Relaxed structures from a DFT study of CC(O)C(O)O adsorbed on Cu(111)

They can include metastable forms and reference structures, such as a clean host or a free molecule. Learned potentials proposed many of the starting structures, and made any amorphous part.

A slab (C3Cu64O3), relaxed in rev-vdW-DF2 with the first 32 atoms held:
70
Lattice="10.2041 0 0 -5.102 8.837 0 0 0 22.5" pbc="T T F"
Cu 1.276 0.736 6
Cu 3.826 0.736 6
Cu 6.378 0.736 6
Cu 8.929 0.736 6
Cu 0 2.946 6
Cu 2.551 2.946 6
Cu 5.102 2.946 6
Cu 7.653 2.946 6
Cu -1.276 5.155 6
Cu 1.275 5.155 6
Cu 3.826 5.155 6
Cu 6.378 5.155 6
Cu -2.551 7.364 6
Cu 0 7.364 6
Cu 2.551 7.364 6
Cu 5.102 7.364 6
Cu 0 0 8.083
Cu 2.551 0 8.083
Cu 5.102 0 8.083
Cu 7.653 0 8.083
Cu -1.276 2.209 8.083
Cu 1.275 2.209 8.083
Cu 3.826 2.209 8.083
Cu 6.378 2.209 8.083
Cu -2.551 4.418 8.083
Cu 0 4.418 8.083
Cu 2.551 4.418 8.083
Cu 5.102 4.418 8.083
Cu -3.827 6.628 8.083
Cu -1.276 6.628 8.083
Cu 1.276 6.628 8.083
Cu 3.826 6.628 8.083
Cu -0.036 1.478 10.148
Cu 2.516 1.489 10.147
Cu 5.078 1.493 10.143
Cu -1.307 3.633 10.103
Cu 3.798 3.699 10.147
Cu -2.596 5.917 10.11
Cu 0.032 5.936 10.097
Cu 3.79 8.105 10.134
Cu 7.609 1.498 10.182
Cu 1.217 3.713 10.218
Cu 6.375 3.71 10.207
Cu 2.525 5.898 10.179
Cu 5.101 5.887 10.184
Cu -3.844 8.107 10.15
Cu -1.298 8.113 10.159
Cu 1.22 8.117 10.189
Cu -1.217 5.111 11.899
Cu 1.244 0.732 12.179
Cu 6.311 0.749 12.212
Cu 8.857 0.71 12.197
Cu 3.791 0.799 12.186
Cu -0.034 2.826 12.245
Cu 2.538 2.96 12.209
Cu 5.05 2.964 12.197
Cu 3.822 5.176 12.212
Cu 2.501 7.407 12.212
Cu 5.038 7.39 12.211
Cu 7.583 2.929 12.34
Cu 1.337 5.216 12.33
Cu -2.65 7.433 12.282
Cu 6.332 5.197 12.364
Cu -0.086 7.406 12.418
C -1.5 6.418 13.394
O 7.51 4.419 13.976
C -1.571 5.13 13.966
O -0.29 3.123 14.235
C -0.244 4.399 14.263
O 0.823 5.089 14.328

A slab (C3Cu64O3), relaxed in rev-vdW-DF2 with the first 32 atoms held:
70
Lattice="10.2041 0 0 -5.102 8.837 0 0 0 22.5" pbc="T T F"
Cu 1.276 0.736 6
Cu 3.826 0.736 6
Cu 6.378 0.736 6
Cu 8.929 0.736 6
Cu 0 2.946 6
Cu 2.551 2.946 6
Cu 5.102 2.946 6
Cu 7.653 2.946 6
Cu -1.276 5.155 6
Cu 1.275 5.155 6
Cu 3.826 5.155 6
Cu 6.378 5.155 6
Cu -2.551 7.364 6
Cu 0 7.364 6
Cu 2.551 7.364 6
Cu 5.102 7.364 6
Cu 0 0 8.083
Cu 2.551 0 8.083
Cu 5.102 0 8.083
Cu 7.653 0 8.083
Cu -1.276 2.209 8.083
Cu 1.275 2.209 8.083
Cu 3.826 2.209 8.083
Cu 6.378 2.209 8.083
Cu -2.551 4.418 8.083
Cu 0 4.418 8.083
Cu 2.551 4.418 8.083
Cu 5.102 4.418 8.083
Cu -3.827 6.628 8.083
Cu -1.276 6.628 8.083
Cu 1.276 6.628 8.083
Cu 3.826 6.628 8.083
Cu 2.523 1.498 10.136
Cu -2.575 5.907 10.142
Cu -3.85 8.119 10.147
Cu -1.299 8.115 10.15
Cu 1.229 8.126 10.113
Cu 3.823 8.126 10.106
Cu -0.043 1.485 10.173
Cu 5.096 1.479 10.175
Cu 7.629 1.475 10.166
Cu -1.303 3.689 10.152
Cu 1.246 3.713 10.169
Cu 3.797 3.712 10.173
Cu 6.358 3.686 10.152
Cu -0.009 5.899 10.173
Cu 2.52 5.883 10.161
Cu 5.058 5.9 10.174
Cu 2.522 7.429 12.027
Cu 1.26 0.763 12.208
Cu 3.771 0.764 12.205
Cu -0.037 2.961 12.2
Cu 2.515 2.95 12.208
Cu 5.072 2.959 12.207
Cu 7.624 2.974 12.223
Cu -1.33 5.17 12.194
Cu 6.371 5.167 12.194
Cu -2.582 7.385 12.212
Cu -0.064 7.398 12.2
Cu 5.102 7.402 12.191
Cu 1.206 5.134 12.303
Cu 3.824 5.136 12.299
Cu 6.294 0.783 12.352
Cu 8.951 0.791 12.35
C 2.521 8.821 13.461
O 3.652 6.028 14.14
O 1.377 6.051 14.14
C 2.519 6.572 14.346
C 2.537 8.122 14.735
O 2.569 8.508 15.885

A slab (C3Cu64O3), relaxed in rev-vdW-DF2 with the first 32 atoms held:
70
Lattice="10.2041 0 0 -5.102 8.837 0 0 0 22.5" pbc="T T F"
Cu 1.276 0.736 6
Cu 3.826 0.736 6
Cu 6.378 0.736 6
Cu 8.929 0.736 6
Cu 0 2.946 6
Cu 2.551 2.946 6
Cu 5.102 2.946 6
Cu 7.653 2.946 6
Cu -1.276 5.155 6
Cu 1.275 5.155 6
Cu 3.826 5.155 6
Cu 6.378 5.155 6
Cu -2.551 7.364 6
Cu 0 7.364 6
Cu 2.551 7.364 6
Cu 5.102 7.364 6
Cu 0 0 8.083
Cu 2.551 0 8.083
Cu 5.102 0 8.083
Cu 7.653 0 8.083
Cu -1.276 2.209 8.083
Cu 1.275 2.209 8.083
Cu 3.826 2.209 8.083
Cu 6.378 2.209 8.083
Cu -2.551 4.418 8.083
Cu 0 4.418 8.083
Cu 2.551 4.418 8.083
Cu 5.102 4.418 8.083
Cu -3.827 6.628 8.083
Cu -1.276 6.628 8.083
Cu 1.276 6.628 8.083
Cu 3.826 6.628 8.083
Cu 7.653 1.501 10.113
Cu -1.298 3.699 10.148
Cu 1.259 3.693 10.129
Cu -2.575 5.905 10.142
Cu 1.251 8.087 10.116
Cu -0.036 1.486 10.168
Cu 2.538 1.478 10.17
Cu 5.064 1.494 10.16
Cu 3.816 3.689 10.172
Cu 6.342 3.685 10.174
Cu -0.026 5.905 10.151
Cu 2.522 5.916 10.168
Cu 5.07 5.912 10.152
Cu -3.861 8.118 10.152
Cu -1.296 8.128 10.173
Cu 3.794 8.12 10.152
Cu 6.401 0.729 12.04
Cu 1.234 0.758 12.204
Cu -0.015 2.986 12.201
Cu 2.504 2.973 12.206
Cu 7.656 2.997 12.202
Cu -1.309 5.175 12.209
Cu 1.234 5.15 12.202
Cu 3.788 5.178 12.205
Cu 6.348 5.195 12.194
Cu -0.043 7.34 12.209
Cu -2.604 7.366 12.192
Cu 5.068 7.383 12.225
Cu 3.745 0.747 12.293
Cu 8.954 0.806 12.323
Cu 5.055 3.005 12.303
Cu 2.504 7.309 12.322
C 7.654 0.002 13.454
O 4.666 0.385 14.105
O 5.781 2.366 14.131
C 5.69 1.112 14.329
C 7.035 0.35 14.722
O 7.372 0.159 15.873

A slab (C3Cu64O3), relaxed in rev-vdW-DF2 with the first 32 atoms held:
70
Lattice="10.2041 0 0 -5.102 8.837 0 0 0 22.5" pbc="T T F"
Cu 1.276 0.736 6
Cu 3.826 0.736 6
Cu 6.378 0.736 6
Cu 8.929 0.736 6
Cu 0 2.946 6
Cu 2.551 2.946 6
Cu 5.102 2.946 6
Cu 7.653 2.946 6
Cu -1.276 5.155 6
Cu 1.275 5.155 6
Cu 3.826 5.155 6
Cu 6.378 5.155 6
Cu -2.551 7.364 6
Cu 0 7.364 6
Cu 2.551 7.364 6
Cu 5.102 7.364 6
Cu 0 0 8.083
Cu 2.551 0 8.083
Cu 5.102 0 8.083
Cu 7.653 0 8.083
Cu -1.276 2.209 8.083
Cu 1.275 2.209 8.083
Cu 3.826 2.209 8.083
Cu 6.378 2.209 8.083
Cu -2.551 4.418 8.083
Cu 0 4.418 8.083
Cu 2.551 4.418 8.083
Cu 5.102 4.418 8.083
Cu -3.827 6.628 8.083
Cu -1.276 6.628 8.083
Cu 1.276 6.628 8.083
Cu 3.826 6.628 8.083
Cu 2.526 1.502 10.14
Cu -1.296 3.695 10.148
Cu 6.351 3.691 10.143
Cu -2.572 5.916 10.146
Cu 2.532 5.856 10.098
Cu 1.23 8.129 10.123
Cu 3.846 8.142 10.106
Cu -0.039 1.494 10.175
Cu 5.098 1.479 10.181
Cu 7.63 1.466 10.192
Cu 1.239 3.72 10.19
Cu 3.804 3.709 10.184
Cu -0.014 5.906 10.159
Cu 5.066 5.914 10.177
Cu -3.861 8.121 10.171
Cu -1.292 8.115 10.153
Cu 2.604 7.355 11.93
Cu 1.252 0.783 12.211
Cu 3.771 0.778 12.212
Cu -0.032 2.98 12.215
Cu 2.51 2.978 12.225
Cu 5.076 2.957 12.211
Cu 7.626 2.975 12.194
Cu 6.389 5.144 12.182
Cu -1.327 5.154 12.188
Cu -2.577 7.393 12.186
Cu 6.319 0.776 12.334
Cu 8.915 0.786 12.307
Cu 3.824 5.131 12.309
Cu -0.102 7.407 12.286
Cu 5.137 7.407 12.268
Cu 1.226 5.175 12.411
C 1.358 6.846 13.402
O 4.448 6.42 13.897
O 7.541 0.102 13.971
C 2.355 7.614 14.02
C 3.515 6.901 14.739
O 3.559 6.809 15.941

A slab (C3Cu64O3), relaxed in rev-vdW-DF2 with the first 32 atoms held:
70
Lattice="10.2041 0 0 -5.102 8.837 0 0 0 22.5" pbc="T T F"
Cu 1.276 0.736 6
Cu 3.826 0.736 6
Cu 6.378 0.736 6
Cu 8.929 0.736 6
Cu 0 2.946 6
Cu 2.551 2.946 6
Cu 5.102 2.946 6
Cu 7.653 2.946 6
Cu -1.276 5.155 6
Cu 1.275 5.155 6
Cu 3.826 5.155 6
Cu 6.378 5.155 6
Cu -2.551 7.364 6
Cu 0 7.364 6
Cu 2.551 7.364 6
Cu 5.102 7.364 6
Cu 0 0 8.083
Cu 2.551 0 8.083
Cu 5.102 0 8.083
Cu 7.653 0 8.083
Cu -1.276 2.209 8.083
Cu 1.275 2.209 8.083
Cu 3.826 2.209 8.083
Cu 6.378 2.209 8.083
Cu -2.551 4.418 8.083
Cu 0 4.418 8.083
Cu 2.551 4.418 8.083
Cu 5.102 4.418 8.083
Cu -3.827 6.628 8.083
Cu -1.276 6.628 8.083
Cu 1.276 6.628 8.083
Cu 3.826 6.628 8.083
Cu 2.53 1.456 10.147
Cu 7.634 1.488 10.146
Cu -1.302 3.699 10.137
Cu 1.232 3.7 10.098
Cu 3.84 3.699 10.105
Cu -2.573 5.916 10.136
Cu 5.074 5.915 10.14
Cu 1.25 8.106 10.145
Cu 3.798 8.112 10.149
Cu -0.008 1.489 10.185
Cu 5.071 1.487 10.179
Cu 6.34 3.694 10.171
Cu -0.004 5.883 10.186
Cu 2.505 5.888 10.176
Cu -3.859 8.139 10.176
Cu -1.297 8.131 10.185
Cu 2.565 3.009 11.998
Cu 6.393 0.717 12.185
Cu 8.877 0.737 12.204
Cu -0.127 2.995 12.245
Cu 7.614 2.963 12.187
Cu -1.35 5.202 12.205
Cu 3.818 5.208 12.2
Cu 6.346 5.194 12.199
Cu -2.584 7.377 12.203
Cu -0.009 7.354 12.207
Cu 2.515 7.364 12.213
Cu 5.051 7.372 12.203
Cu 1.195 0.702 12.329
Cu 3.833 0.713 12.3
Cu 5.122 2.989 12.275
Cu 1.264 5.176 12.471
C 1.332 3.516 13.445
O 4.304 2.006 13.87
C 1.983 2.467 14.133
O 1.522 1.253 14.22
C 3.416 2.65 14.669
O 3.709 3.28 15.653
